Relaxed structures: amorphous Al91Hf9 oxynitride with 46% N

A learned potential made each cell by melting and quenching, and DFT then relaxed it at 0 K.

A cell of the glass, with its volume free (Al39Hf4N25O29), relaxed in r2SCAN+rVV10:
97
Lattice="10.3262 0 0 0 10.3262 0 0 0 10.3262" pbc="T T T"
Al 3.803 1.015 0.044
Hf 7.099 7.032 0.159
Al 1.918 8.809 0.168
O 1.887 4.003 0.339
Al 1.014 2.471 0.481
O 8.1 5.242 0.506
O 1.449 7.045 0.475
N 8.901 8.089 0.516
N 5.348 1.932 0.594
Al 7.98 9.722 0.75
N 3.266 9.818 1.035
Al 1.635 5.443 1.28
Al 4.933 5.751 1.644
Hf 5.151 9.1 1.714
Al 9.189 1.887 1.779
O 0.907 9.142 1.756
Al 6.572 1.9 1.929
O 3.209 5.668 2.023
N 7.946 0.525 2.139
N 0.756 1.652 2.132
Al 8.645 4.763 2.142
N 6.007 7.208 2.056
N 0.047 5.397 2.203
N 7.951 3.122 2.35
Hf 10.013 7.658 2.256
Al 2.063 0.031 2.452
O 5.247 4.667 3.009
O 3.137 1.392 3.315
O 5.857 2.256 3.523
Al 1.693 2.394 3.511
N 5.621 9.919 3.471
Al 7.076 7.029 3.622
Al 6.753 3.809 3.693
Al 3.587 4.931 3.693
N 7.907 5.387 3.729
N 8.462 8.361 3.706
O 1.991 4.108 3.798
Al 7.492 10.046 3.762
Al 0.514 5.192 4.007
Al 4.724 1.09 4.12
O 2.223 9.463 4.101
N 0.672 7.003 4.233
O 3.575 6.616 4.381
Al 2.261 7.737 4.69
O 1.02 1.742 5.005
O 6.122 7.034 5.104
Al 9.608 7.815 5.172
Al 1.442 0.07 5.437
O 7.797 0.649 5.363
O 10.096 4.179 5.353
O 4.188 4.442 5.403
O 7.17 3.53 5.502
Al 8.394 4.869 5.538
Al 4.72 6.125 5.661
N 4.795 1.62 5.962
N 0.077 9.292 6.006
Al 6.724 1.931 6.228
N 8.675 6.587 6.207
Al 0.487 2.824 6.35
O 2.544 7.773 6.443
Al 9.018 0.048 6.591
Al 3.897 3.171 6.593
N 2.365 0.06 7.037
Hf 6.872 7.628 6.959
Al 4.189 0.291 7.111
O 2.086 3.2 7.133
N 5.294 9.148 7.266
N 5.018 6.475 7.416
Al 1.358 8.749 7.436
N 10.03 1.506 7.464
Al 3.939 7.94 7.619
N 8.082 9.23 7.727
O 8.605 4.333 7.903
Al 9.224 6.085 7.883
N 7.046 1.613 8.111
O 0.16 7.529 8.178
Al 1.323 0.898 8.32
N 4.481 3.52 8.349
Al 6.457 10.03 8.544
O 7.633 6.698 8.604
Al 4.559 5.315 8.707
O 2.752 5.397 8.735
O 4.636 0.73 8.791
Al 8.79 1.713 8.861
O 2.673 8.056 8.896
Al 2.618 3.565 8.957
Al 5.617 2.284 9.117
Al 1.445 6.515 9.073
Al 9.399 8.909 9.101
O 0.078 5.381 9.153
O 0.81 9.647 9.164
N 2.235 1.782 9.62
Al 9.093 4.317 9.64
O 8.841 0.204 9.812
O 5.277 5.767 10.248
N 9.541 2.679 10.307
N 6.356 9.152 10.31

A cell of the glass, with its volume free (Al39Hf4N25O29), relaxed in r2SCAN+rVV10:
97
Lattice="10.2464 0 0 0 10.2464 0 0 0 10.2464" pbc="T T T"
N 3.129 2.833 0.138
N 9.705 8.331 0.084
N 1.076 5.558 0.2
O 6.016 4.311 0.322
Al 1.099 7.415 0.313
Al 3.339 9.506 0.301
Al 5.283 7.287 0.364
Al 1.751 1.69 0.484
Al 9.362 1.649 0.985
N 4.177 5.951 0.994
N 7.003 7.414 1.076
O 7.082 0.102 1.172
N 8.01 2.818 1.344
O 5.168 1.686 1.421
N 0.554 2.764 1.442
N 4.551 8.641 1.354
N 2.516 0.388 1.643
Al 0.497 4.612 1.731
Al 5.217 4.773 1.925
Al 9.744 8.888 1.925
Al 6.266 8.958 1.938
Al 6.794 1.667 2.019
N 9.812 0.401 2.202
N 1.238 7.978 2.258
Al 7.824 6.45 2.485
Hf 3.228 7.078 2.478
N 9.248 5.255 2.613
Hf 3.609 1.88 2.69
O 4.031 3.811 2.856
O 1.556 5.376 3.008
Al 8.107 3.787 3.061
Al 0.358 1.799 3.162
N 6.586 5.218 3.191
N 8.833 7.883 3.193
Al 1.98 9.553 3.16
Al 0.056 6.591 3.512
O 6.759 2.466 3.556
O 6.362 9.343 3.731
O 1.917 2.629 3.802
O 9.304 2.728 4.047
Al 2.736 4.468 4.026
N 3.773 6.034 4.114
N 3.44 8.74 4.05
Al 8 8.91 4.443
O 1.173 0.326 4.494
N 4.344 1.332 4.523
Al 5.477 5.55 4.648
Al 4.815 9.818 4.675
Al 5.781 2.451 5.035
O 8.806 0.085 5.094
O 0.262 6.662 5.289
Al 3.705 7.416 5.328
Al 8.695 1.86 5.486
O 5.096 4.044 5.489
Hf 2.122 2.03 5.816
O 5.425 6.952 5.791
N 2.328 4.178 5.886
O 7.952 7.913 5.883
Al 0.102 10.212 5.979
N 7.103 2.141 6.239
Al 1.457 5.788 6.392
O 5.111 9.586 6.499
N 0.068 1.743 6.584
N 2.619 7.266 6.786
Al 9.392 7.326 6.839
O 2.466 0.033 6.907
Al 4.009 4.02 6.997
O 3.787 2.203 7.154
Hf 6.414 7.958 7.355
N 0.04 8.974 7.375
Al 4.083 0.462 7.484
O 0.143 5.961 7.621
Al 1.865 8.747 7.59
Al 6.868 2.883 7.807
O 5.657 4.129 7.979
O 8.101 7.083 8.148
Al 10.021 2.171 8.368
N 3.31 5.035 8.45
Al 3.38 6.873 8.442
O 8.418 3.302 8.648
O 6.909 9.3 8.721
O 0.743 3.561 8.833
N 5.224 6.957 8.806
Al 10.084 5.077 9.093
Al 10.028 9.706 9.125
O 6.21 1.831 9.153
O 4.1 0.324 9.283
O 0.935 0.877 9.339
Al 4.974 5.105 9.313
N 2.376 8.252 9.414
O 8.863 0.894 9.496
Al 7.144 0.418 9.65
Al 2.247 4.25 9.678
Al 8.217 7.252 9.914
Al 4.614 1.927 9.987
O 8.604 5.456 10.023
Al 7.714 3.949 10.227

A cell of the glass, with its volume free (Al39Hf4N25O29), relaxed in r2SCAN+rVV10:
97
Lattice="10.305 0 0 0 10.305 0 0 0 10.305" pbc="T T T"
Al 6.367 1.47 0.104
O 5.133 7.771 0.117
O 0.299 0.457 0.322
Al 9.168 6.908 0.271
O 8.01 1.36 0.829
O 1.633 4.08 0.761
N 7.607 7.714 0.78
N 4.439 5.058 0.882
O 2.368 7.004 0.898
Al 5.923 6.41 1.105
N 3.061 9.89 1.097
Al 3.351 1.415 1.238
N 7.091 4.584 1.396
Al 2.7 5.375 1.447
N 5.162 1.954 1.526
Al 5.414 3.816 1.876
Al 0.767 0.313 2.049
O 9.574 6.247 2.001
Al 2.548 8.383 1.97
O 0.876 8.876 2.296
Al 8.609 1.914 2.403
Al 1.176 3.412 2.386
O 9.66 3.383 2.424
Al 8.543 4.82 2.498
Al 7.224 8.233 2.47
N 1.987 1.699 2.576
O 6.024 9.53 2.815
Al 10.067 7.701 2.942
Al 5.722 0.934 2.985
N 5.923 6.971 2.972
O 9.676 0.687 3.059
N 2.114 4.838 3.226
O 3.237 8.2 3.611
N 7.325 1.565 3.694
N 8.556 8.504 3.663
N 5.16 4.011 3.804
N 7.742 4.651 4.19
Al 6.119 5.63 4.175
Al 8.499 0.02 4.302
O 4.446 0.797 4.281
Al 2.634 1.175 4.318
Al 3.431 4.187 4.394
Hf 5.162 8.415 4.404
N 0.619 7.32 4.537
Al 6.718 3.085 4.556
Al 1.258 5.637 4.756
O 2.574 2.791 5.097
Al 2.024 8.444 5.082
Al 9.343 7.991 5.34
N 1.779 10.239 5.349
Al 8.735 4.921 5.654
N 5.626 6.609 5.711
N 0.195 4.586 5.778
O 2.926 5.46 5.75
O 6.349 9.826 5.763
Al 5.201 0.871 5.988
O 10.075 1.924 6.044
O 3.754 8.463 6.005
N 9.09 9.676 5.998
O 6.177 2.378 6.113
Al 1.078 3.007 6.083
O 8.58 6.656 6.149
Al 0.274 0.329 6.447
Al 4.007 6.805 6.587
O 1.603 8.108 6.959
Al 2.714 9.793 7.12
N 3.965 0.826 7.232
N 7.813 4.367 7.223
Al 7.678 9.728 7.202
Hf 6.948 6.448 7.359
Al 6.249 3.33 7.626
Al 2.703 4.819 7.592
N 1.773 3.244 7.782
O 1.141 0.215 7.997
N 4.455 3.814 8.011
Al 3.407 2.259 8.146
Hf 9.828 4.321 8.078
N 7.091 8.255 8.079
O 1.099 5.593 8.336
N 3.596 6.343 8.289
O 8.151 0.5 8.518
Hf 1.717 7.4 8.843
O 2.976 9.158 8.934
O 6.324 5.607 9.227
O 6.684 2.86 9.328
Al 4.604 5.179 9.31
N 9.825 2.884 9.443
O 8.895 5.482 9.557
Al 1.821 0.173 9.661
Al 9.191 1.208 9.713
Al 1.355 2.989 9.655
O 0.091 7.859 9.833
Al 6.686 8.579 9.781
N 2.737 1.792 9.851
Al 7.507 4.392 9.921
O 5.774 10.168 9.962
Al 4.244 9.247 10.184

A cell of the glass, with its volume free (Al42Hf4N26O32), relaxed in r2SCAN+rVV10:
104
Lattice="10.5054 0 0 0 10.5054 0 0 0 10.5054" pbc="T T T"
Al 4.977 5.03 0.019
Al 8.3 8.051 0.081
Al 0.851 0.696 0.328
O 8.435 3.057 0.411
O 7.004 0.813 0.738
N 1.195 2.827 0.704
Al 2.335 8.968 0.673
N 6.483 8.166 0.797
Hf 3.901 1.722 1.129
O 2.371 0.164 1.204
O 10.499 5.547 1.544
Al 6.383 9.883 1.523
N 4.628 5.874 1.616
Al 2.718 6.119 1.576
O 9.125 8.09 1.723
Al 7.275 2.458 1.761
O 0.1 0.406 1.913
O 4.77 10.421 1.877
N 1.849 7.715 2.126
N 5.384 2.704 2.289
Al 0.023 7.094 2.325
Al 5.631 7.243 2.321
Al 1.472 3.377 2.454
O 7.697 4.063 2.603
O 2.632 4.678 2.634
Al 4.455 4.359 2.741
O 2.613 2.049 2.809
Al 1.684 0.527 2.974
O 6.984 9.523 3.112
Al 9.594 0.434 3.301
N 8.248 1.615 3.264
Al 8.243 8.111 3.345
Al 8.983 3.347 3.632
N 6.919 6.838 3.643
Al 4.53 9.933 3.577
N 4.477 8.026 3.718
O 2.781 9.941 3.741
O 0.28 3.193 3.756
Al 2.6 8.189 3.834
Al 7.047 5.047 3.935
O 9.775 7.038 3.925
Al 5.64 2.539 4.253
O 9.059 9.445 4.342
N 5.273 4.382 4.398
N 0.495 0.524 4.492
N 5.11 0.754 4.719
Hf 7.204 0.299 4.838
N 8.589 4.638 4.914
Al 5.727 7.459 4.988
Al 0.861 2.142 5.247
N 1.468 8.075 5.34
Al 9.469 6.118 5.382
Al 0.096 9.422 5.35
N 7.012 2.41 5.59
O 6.508 8.845 5.706
O 2.513 2.12 5.766
O 2.866 5.38 5.772
Al 4.502 4.92 6.003
Al 3.76 0.93 6.102
Al 8.283 3.566 6.342
Al 1.719 6.484 6.294
O 5.546 6.353 6.372
N 10.121 2.627 6.647
O 0.227 5.505 6.696
O 8.829 7.177 6.686
N 7.842 0.164 6.784
Al 1.945 8.974 7.004
N 3.372 9.968 7.111
Al 6.552 1.632 7.165
N 0.139 9.622 7.284
O 4.816 1.684 7.394
Hf 7.598 8.667 7.37
Al 0.627 3.847 7.636
O 4.891 4.226 7.614
Hf 9.505 0.929 7.738
N 7.858 4.722 7.736
O 2.056 7.347 7.822
Al 6.14 5.598 8.074
Al 9.235 5.901 8.114
O 2.214 3.444 8.338
Al 4.003 2.84 8.541
N 7.592 1.944 8.629
O 6.766 7.324 8.625
Al 4.054 10.153 8.771
O 5.864 9.813 8.948
Al 10.242 8.843 8.996
N 10.22 4.414 9.174
O 4.67 6.321 9.238
Al 3.023 6.977 9.23
Al 7.735 3.661 9.321
N 8.532 9.53 9.325
N 9.663 7.111 9.519
Al 7.272 0.368 9.563
O 3.745 1.151 9.628
O 10.324 1.394 9.556
Al 5.482 8.046 9.733
O 6.546 4.801 9.881
N 3.64 8.602 9.922
Al 2.223 3.943 10.081
O 0.919 9.449 10.155
Al 0.212 5.812 10.331
N 2.092 5.823 10.326
Al 10.088 2.996 10.368
N 3.99 3.522 10.355

A cell of the glass, with its volume free (Al39Hf4N25O29), relaxed in r2SCAN+rVV10:
97
Lattice="10.2449 0 0 0 10.2449 0 0 0 10.2449" pbc="T T T"
O 8.702 8.703 0.275
N 8.026 6.147 0.365
N 5.698 3.786 0.738
Al 4.276 7.891 0.706
O 5.494 6.468 0.805
N 8.38 2.948 0.9
N 2.953 6.483 0.932
N 6.101 8.98 0.906
O 0.608 2.266 1.091
Al 4.195 2.567 1.15
Al 7.024 7.462 1.331
Al 10.133 9.207 1.289
Al 4.332 5.276 1.7
O 3.194 3.889 1.848
O 0.836 5.027 1.861
O 0.184 7.551 1.89
Al 7.006 3.542 2.083
Al 9.348 1.932 2.164
Hf 9.176 5.821 2.17
Al 1.676 6.659 2.192
O 3.659 8.762 2.161
Al 5.146 9.891 2.176
N 4.926 1.449 2.435
N 9.693 0.1 2.742
Al 1.647 3.566 2.825
O 7.286 5.11 2.773
O 8.003 7.637 2.845
O 2.151 1.881 3.132
O 4.802 5.598 3.342
O 7.585 2.46 3.412
O 10.142 2.827 3.493
Al 3.552 1.075 3.811
Al 8.719 9.055 3.772
O 1.581 6.822 3.924
Al 0.827 0.981 3.968
Al 3.412 8.74 3.953
N 5.048 9.709 4.071
N 9.288 5.396 4.253
Hf 6.257 1.308 4.428
Al 7.495 5.75 4.449
O 2.203 4.268 4.456
N 2.216 9.986 4.479
O 7.492 9.855 4.712
Al 4.963 6.181 4.941
Al 0.118 6.64 4.939
O 3.687 7.399 5.002
O 9.526 8.191 5.14
N 4.369 2.031 5.185
Hf 8.932 3.249 5.22
Al 2.516 5.949 5.244
Al 6.097 8.883 5.348
N 6.521 7.082 5.454
Al 3.339 3.508 5.623
N 0.391 1.388 5.744
N 7.213 4.584 5.893
N 4.008 5.141 6.145
N 7.367 1.926 6.225
Al 1.602 10.198 6.207
O 1.095 6.163 6.357
Al 4.462 1.188 6.812
O 9.951 3.934 6.828
Al 9.304 8.357 6.936
N 5.634 9.885 6.913
Al 7.158 6.124 6.995
O 2.428 2.961 7.118
Al 6.577 3.353 7.1
Al 0.708 2.487 7.162
O 3.094 0.13 7.303
N 0.713 9.1 7.395
Al 7.21 0.559 7.507
O 4.959 2.709 7.711
N 8.806 6.667 7.66
O 3.458 7.532 7.668
Al 0.105 5.49 7.763
Al 4.131 5.919 7.781
Al 4.293 9.095 7.9
N 8.371 9.496 8.058
O 5.858 6.089 8.301
Al 3.434 3.128 8.604
Al 10.016 10.242 8.604
O 7.187 3.944 8.712
N 0.23 1.745 8.767
Hf 1.857 8.339 8.909
O 3.251 4.891 8.952
N 6.851 1.058 9.263
O 0.545 4.355 9.285
N 0.698 6.766 9.288
Al 9.103 7.131 9.49
O 3.828 8.938 9.599
Al 6.932 2.666 9.934
Al 6.488 5.296 9.871
Al 7.297 9.691 9.878
N 3.215 2.004 9.964
Al 9.889 3.012 9.992
Al 1.827 5.427 10.056
Al 1.584 1.292 10.155
N 0.951 9.776 10.161

A cell of the glass, with its volume free (Al39Hf4N25O29), relaxed in r2SCAN+rVV10:
97
Lattice="10.3098 0 0 0 10.3098 0 0 0 10.3098" pbc="T T T"
N 10.097 3.427 0.148
Al 1.489 10.271 0.218
Al 8.865 9.272 0.494
O 7.623 1.777 0.694
O 7.877 4.918 0.838
O 0.13 6.626 0.841
O 7.066 9.176 0.866
Al 3.48 1.937 1.134
O 5.02 1.163 1.279
Al 3.566 8.414 1.316
O 4.069 3.733 1.445
Al 9.649 5.091 1.357
Al 0.539 2.721 1.804
Al 2.419 4.984 1.806
N 2.078 9.459 1.798
N 2.686 6.833 1.873
Al 0.975 7.763 2.117
N 9.523 8.757 2.136
O 2.183 2.089 2.39
N 0.727 4.43 2.393
O 9.608 1.647 2.535
Al 7.743 1.739 2.489
Al 7.244 4.933 2.504
N 4.835 8.56 2.656
Al 6.593 9.035 2.661
O 8.724 5.728 2.939
N 6.963 3.239 3.101
Al 4.825 4.049 3.101
N 5.71 5.666 3.137
Al 9.551 10.268 3.245
Al 8.98 7.419 3.39
N 7.604 0.181 3.529
Hf 4.042 6.883 3.488
Al 2.409 10.031 3.542
N 3.049 4.626 3.67
N 0.443 7.108 3.893
Al 2.741 2.736 4.066
N 7.366 7.888 4.216
Hf 1.065 5.115 4.394
N 0.656 10.003 4.384
O 4.799 2.845 4.531
N 3.004 1.024 4.744
O 2.877 8.607 4.735
Al 6.384 6.344 4.797
Al 6.614 3.161 4.865
O 1.285 3.015 5.08
Al 1.086 8.305 5.115
Al 7.19 9.54 5.153
N 4.798 6.925 5.497
Al 1.373 0.813 5.636
Al 4.57 1.335 5.669
N 6.731 4.758 5.751
Al 4.367 8.662 5.868
N 5.511 10.076 5.946
N 1.806 6.035 6.068
O 9.746 4.476 6.246
O 6.523 2.149 6.357
O 10.269 1.39 6.578
Al 0.394 3.077 6.593
Al 3.483 6.26 6.64
Al 8.172 5.056 6.781
N 8.027 9.599 6.844
O 8.725 6.71 6.866
N 0.612 8.417 6.929
Al 0.279 6.537 6.973
O 4.047 2.283 7.194
O 2.101 0.315 7.369
Al 6.898 0.684 7.417
Hf 5.501 3.808 7.465
O 3.598 8.026 7.479
Al 7.937 7.995 7.8
Al 2.113 8.893 7.857
Hf 9.716 10.169 7.947
O 1.461 3.18 7.996
N 4.265 5.366 8.044
Al 2.673 1.799 8.262
O 7.418 4.654 8.289
O 8.33 1.478 8.371
O 6.321 7.859 8.523
O 0.458 5.875 8.628
Al 4.818 6.968 8.925
O 6.009 0.386 8.993
N 9.038 8.357 9.196
Al 0.999 4.276 9.343
N 5.568 3.302 9.495
O 1.547 8.655 9.517
Al 0.215 7.371 9.579
Al 5.959 9.126 9.797
Al 9.067 1.949 9.95
Al 6.758 4.739 9.879
N 2.605 1.341 9.985
Al 4.193 4.519 9.987
O 4.38 8.369 10.044
N 10.018 0.366 10.105
Al 6.011 1.682 10.262
O 2.444 4.701 10.252
O 5.398 5.854 10.265
